Relaxed structures: C2/m AlNbO4(001) on Pm-3m SrTiO3(100)

2 cells of AlNbO4(001) on 3 of SrTiO3(100), with [010] along [010]; the film is strained by +3.9% and −3.3% in the plane and +0.4% along its normal. The learned potential PET-MAD placed the film on the substrate, for up to three pairs of terminations. DFT then relaxed up to 6 Å on each side of the interface, with the rest of the substrate held and the rest of the film rigid, and the same atoms of each slab alone.

The interface (12 Al, 12 Nb, 93 O, 15 Sr and 15 Ti atoms), relaxed in r2SCAN+rVV10:
147
Lattice="3.902 0 0 0 11.7059 0 0 0 50.4" pbc="T T F"
O 1.948 1.948 6.979
O 1.948 5.85 6.979
O 1.948 9.752 6.979
Sr 0.004 0.002 7.187
Sr 0.004 3.904 7.187
Sr 0.004 7.806 7.187
O 3.901 1.949 8.925
Ti 1.952 1.952 8.879
O 1.95 3.9 8.924
Ti 1.952 5.854 8.879
O 3.901 5.851 8.925
O 1.95 7.802 8.924
Ti 1.952 9.756 8.879
O 3.901 9.753 8.925
O 1.95 11.704 8.924
Sr 0.002 0.001 10.933
O 1.95 1.949 10.89
Sr 0.002 3.903 10.933
O 1.95 5.851 10.89
Sr 0.002 7.805 10.933
O 1.95 9.753 10.89
O 1.951 0 12.825
O 0 1.951 12.825
Ti 1.951 1.951 12.825
O 1.951 3.902 12.825
O 0 5.853 12.825
Ti 1.951 5.853 12.825
O 1.951 7.804 12.825
O 0 9.755 12.825
Ti 1.951 9.755 12.825
Sr 0 0 14.776
O 1.951 1.951 14.776
Sr 0 3.902 14.776
O 1.951 5.853 14.776
Sr 0 7.804 14.776
O 1.951 9.755 14.776
O 1.951 0 16.727
O 0 1.951 16.727
Ti 1.951 1.951 16.727
O 1.951 3.902 16.727
O 0 5.853 16.727
Ti 1.951 5.853 16.727
O 1.951 7.804 16.727
O 0 9.755 16.727
Ti 1.951 9.755 16.727
Sr 0 0 18.678
O 1.951 1.951 18.678
Sr 0 3.902 18.678
O 1.951 5.853 18.678
Sr 0 7.804 18.678
O 1.951 9.755 18.678
O 1.966 0.011 20.571
Ti 1.928 1.917 20.608
O 0.01 1.973 20.627
O 0.009 5.846 20.643
Ti 1.929 5.862 20.619
O 1.965 7.802 20.6
Ti 1.923 9.749 20.614
O 0.012 9.753 20.596
O 1.962 3.909 20.692
O 1.978 9.796 22.525
O 1.965 1.813 22.586
Sr 3.891 3.881 22.578
O 1.958 5.979 22.614
Sr 3.866 7.814 22.64
Sr 3.86 11.682 22.666
O 1.967 3.913 24.268
O 0.029 9.745 24.282
Ti 1.887 1.994 24.447
Ti 1.821 9.716 24.44
O 0.031 2 24.506
Ti 1.955 5.77 24.49
O 1.965 7.829 24.614
O 1.976 0.004 24.699
O 0.014 5.824 24.706
O 1.978 9.776 26.442
O 0.025 3.891 26.534
O 1.972 5.939 26.521
O 1.973 1.849 26.568
Al 1.993 11.598 26.65
O 0.027 0.211 26.718
Al 0.02 5.646 26.699
O 0.027 7.559 26.827
Nb 1.988 7.986 27.031
Nb 0.019 2.166 27.111
O 0.022 5.577 28.533
O 1.978 11.499 28.504
O 1.978 8.147 28.809
O 0.022 2.322 28.892
Nb 0.025 5.687 30.316
Nb 1.977 11.55 30.29
O 0.025 0.263 30.53
O 1.975 6.128 30.516
Al 0.024 2.147 30.708
Al 1.975 8.008 30.676
O 1.974 1.867 30.911
O 0.024 7.722 30.896
O 1.976 9.795 30.911
O 0.025 3.944 30.956
O 0.024 2.066 32.648
O 0.025 5.828 32.607
O 1.975 7.919 32.648
O 1.976 11.681 32.607
Al 1.977 1.769 32.862
Al 0.026 7.622 32.862
O 1.976 3.662 33.049
O 0.025 9.515 33.049
Nb 0.027 4.097 33.259
Nb 1.978 9.95 33.259
O 1.973 1.588 34.69
O 0.022 7.441 34.69
O 0.024 4.25 35.049
O 1.975 10.103 35.049
Nb 1.976 1.744 36.478
Nb 0.025 7.597 36.478
O 0.024 2.176 36.69
O 1.975 8.029 36.69
Al 0.023 4.072 36.877
Al 1.974 9.925 36.877
O 1.976 0.014 37.13
O 1.976 3.772 37.089
O 0.025 5.867 37.13
O 0.025 9.625 37.089
O 1.976 1.894 38.796
O 0.023 3.97 38.836
O 0.025 7.747 38.796
O 1.974 9.823 38.836
Al 1.975 3.681 39.064
Al 0.024 9.534 39.064
O 1.975 5.563 39.223
O 0.024 11.416 39.223
Nb 1.975 0.152 39.413
Nb 0.024 6.005 39.413
O 1.97 3.493 40.916
O 0.019 9.346 40.916
O 1.972 0.309 41.195
O 0.021 6.162 41.195
Nb 1.969 3.642 42.704
Nb 0.018 9.495 42.704
Al 1.967 0.174 42.978
Al 0.016 6.027 42.978
O 0.021 4.119 43.059
O 1.972 9.972 43.059
O 1.971 5.629 43.22
O 0.02 11.482 43.22
O 1.97 1.929 43.425
O 0.019 7.782 43.425

The strained slab of C2/m AlNbO4(001) alone (12 Al, 12 Nb and 48 O atoms), relaxed in r2SCAN+rVV10:
72
Lattice="3.902 0 0 0 11.7059 0 0 0 30.24" pbc="T T F"
O 0.025 3.912 6.563
O 1.976 9.765 6.563
O 0.025 0.211 6.776
O 1.976 6.064 6.776
O 1.976 1.721 6.937
O 0.026 7.574 6.938
Al 0.026 5.669 7.009
Al 1.976 11.522 7.009
Nb 0.025 2.198 7.284
Nb 1.977 8.052 7.285
O 0.026 5.529 8.799
O 1.976 11.382 8.799
O 0.025 2.349 9.074
O 1.977 8.202 9.074
Nb 0.026 5.693 10.578
Nb 1.977 11.546 10.578
O 0.026 0.282 10.766
O 1.977 6.135 10.766
Al 0.026 2.163 10.917
Al 1.977 8.016 10.917
O 1.977 1.874 11.151
O 0.026 3.947 11.207
O 0.026 7.727 11.151
O 1.977 9.8 11.207
O 0.026 2.069 12.901
O 0.027 5.831 12.861
O 1.977 7.922 12.901
O 1.978 11.684 12.861
Al 1.978 1.772 13.115
Al 0.028 7.625 13.115
O 1.978 3.665 13.302
O 0.027 9.518 13.302
Nb 0.029 4.101 13.513
Nb 1.98 9.954 13.513
O 1.975 1.592 14.943
O 0.024 7.445 14.943
O 0.026 4.254 15.302
O 1.977 10.107 15.302
Nb 1.978 1.748 16.731
Nb 0.027 7.601 16.731
O 0.025 2.179 16.943
O 1.976 8.032 16.943
Al 0.025 4.076 17.13
Al 1.976 9.929 17.13
O 1.978 3.775 17.342
O 0.027 9.628 17.342
O 1.977 0.017 17.383
O 0.026 5.87 17.383
O 1.978 1.898 19.049
O 0.027 7.751 19.049
O 0.024 3.973 19.089
O 1.975 9.826 19.089
Al 1.977 3.684 19.318
Al 0.026 9.537 19.318
O 1.977 5.566 19.476
O 0.026 11.419 19.476
Nb 1.977 0.156 19.666
Nb 0.026 6.009 19.666
O 1.972 3.496 21.169
O 0.021 9.349 21.169
O 1.974 0.312 21.448
O 0.023 6.165 21.448
Nb 1.971 3.645 22.958
Nb 0.02 9.498 22.958
Al 1.969 0.178 23.231
Al 0.018 6.03 23.231
O 0.022 4.122 23.313
O 1.974 9.976 23.313
O 1.973 5.633 23.473
O 0.022 11.486 23.473
O 1.972 1.933 23.679
O 0.021 7.786 23.679

The interface (12 Al, 12 Nb, 93 O, 15 Sr and 15 Ti atoms), relaxed in r2SCAN+rVV10:
147
Lattice="3.902 0 0 0 11.7059 0 0 0 50.4" pbc="T T F"
O 1.989 0.035 6.88
O 0.046 1.98 6.886
O 1.989 3.937 6.88
O 0.046 5.881 6.886
O 1.989 7.839 6.88
O 0.046 9.783 6.886
Ti 1.89 1.905 6.974
Ti 1.89 5.806 6.974
Ti 1.89 9.708 6.974
Sr 3.867 3.886 8.714
Sr 3.867 7.787 8.714
Sr 3.867 11.69 8.714
O 1.97 1.957 8.814
O 1.97 5.859 8.814
O 1.97 9.761 8.814
O 1.979 0.001 10.765
Ti 1.908 1.948 10.782
O 0.022 1.952 10.765
O 1.979 3.902 10.765
Ti 1.908 5.85 10.782
O 0.022 5.854 10.765
O 1.979 7.804 10.765
O 0.022 9.756 10.765
Ti 1.908 9.752 10.782
Sr 0 0 12.704
O 1.951 1.951 12.704
Sr 0 3.902 12.704
O 1.951 5.853 12.704
Sr 0 7.804 12.704
O 1.951 9.755 12.704
O 1.951 0 14.655
O 0 1.951 14.655
Ti 1.951 1.951 14.655
O 1.951 3.902 14.655
O 0 5.853 14.655
Ti 1.951 5.853 14.655
O 1.951 7.804 14.655
O 0 9.755 14.655
Ti 1.951 9.755 14.655
Sr 0 0 16.606
O 1.951 1.951 16.606
Sr 0 3.902 16.606
O 1.951 5.853 16.606
Sr 0 7.804 16.606
O 1.951 9.755 16.606
O 1.951 0 18.557
O 0 1.951 18.557
Ti 1.951 1.951 18.557
O 1.951 3.902 18.557
O 0 5.853 18.557
Ti 1.951 5.853 18.557
O 1.951 7.804 18.557
O 0 9.755 18.557
Ti 1.951 9.755 18.557
O 1.953 9.745 20.436
Sr 3.898 0.004 20.455
O 1.954 2.013 20.537
Sr 3.898 3.888 20.502
O 1.954 5.791 20.546
Sr 3.898 7.83 20.45
O 0 9.763 22.323
O 1.952 0.03 22.397
O 1.953 7.771 22.391
Ti 1.938 9.772 22.436
O 0.006 1.972 22.529
Ti 1.937 1.974 22.545
O 0.006 5.837 22.533
Ti 1.944 5.857 22.499
O 1.957 3.911 22.588
Sr 3.89 7.88 24.146
O 1.957 9.731 24.23
Sr 3.87 11.653 24.151
Sr 0.002 3.936 24.399
O 1.966 1.873 24.521
O 1.963 5.947 24.555
O 1.974 3.901 26.353
Al 1.967 5.784 26.443
O 0.024 9.686 26.432
O 0.018 6.165 26.497
O 0.026 1.521 26.634
O 1.976 11.701 26.746
O 1.972 7.689 26.844
Nb 1.98 2.061 26.873
Al 0.078 11.373 27.061
Nb 0.02 8.031 27.29
O 1.967 5.612 28.479
O 1.973 2.207 28.7
O 0.02 11.212 28.76
O 0.021 8.24 29.047
Nb 1.968 5.656 30.266
O 0.017 6.085 30.545
Nb 0.011 11.499 30.517
O 1.966 0.255 30.61
Al 1.966 2.138 30.617
Al 0.017 7.946 30.839
O 0.015 1.839 30.949
O 1.968 3.906 30.905
O 1.968 7.671 30.998
O 0.016 9.749 31.123
O 1.968 2.023 32.742
O 1.97 5.785 32.702
O 0.017 7.876 32.742
O 0.019 11.637 32.702
Al 0.019 1.726 32.956
Al 1.97 7.579 32.956
O 0.018 3.618 33.143
O 1.969 9.472 33.143
Nb 1.971 4.054 33.353
Nb 0.02 9.907 33.353
O 0.016 1.545 34.784
O 1.967 7.398 34.784
O 1.968 4.207 35.143
O 0.018 10.06 35.143
Nb 0.019 1.701 36.572
Nb 1.97 7.554 36.572
O 1.968 2.133 36.784
O 0.017 7.985 36.784
Al 1.967 4.029 36.971
Al 0.016 9.882 36.971
O 0.018 3.729 37.183
O 1.969 5.824 37.224
O 1.969 9.582 37.183
O 0.018 11.677 37.224
O 0.018 1.851 38.89
O 1.967 3.927 38.93
O 1.969 7.704 38.89
O 0.016 9.78 38.93
Al 0.018 3.638 39.158
Al 1.969 9.491 39.158
O 0.018 5.52 39.317
O 1.968 11.373 39.317
Nb 0.018 0.109 39.507
Nb 1.968 5.962 39.507
O 0.013 3.45 41.01
O 1.964 9.303 41.01
O 0.015 0.266 41.289
O 1.966 6.119 41.289
Nb 0.012 3.599 42.798
Nb 1.963 9.452 42.798
Al 0.009 0.131 43.072
Al 1.961 5.984 43.072
O 1.965 4.076 43.153
O 0.014 9.929 43.153
O 0.014 5.586 43.314
O 1.965 11.439 43.314
O 0.013 1.886 43.519
O 1.964 7.739 43.519
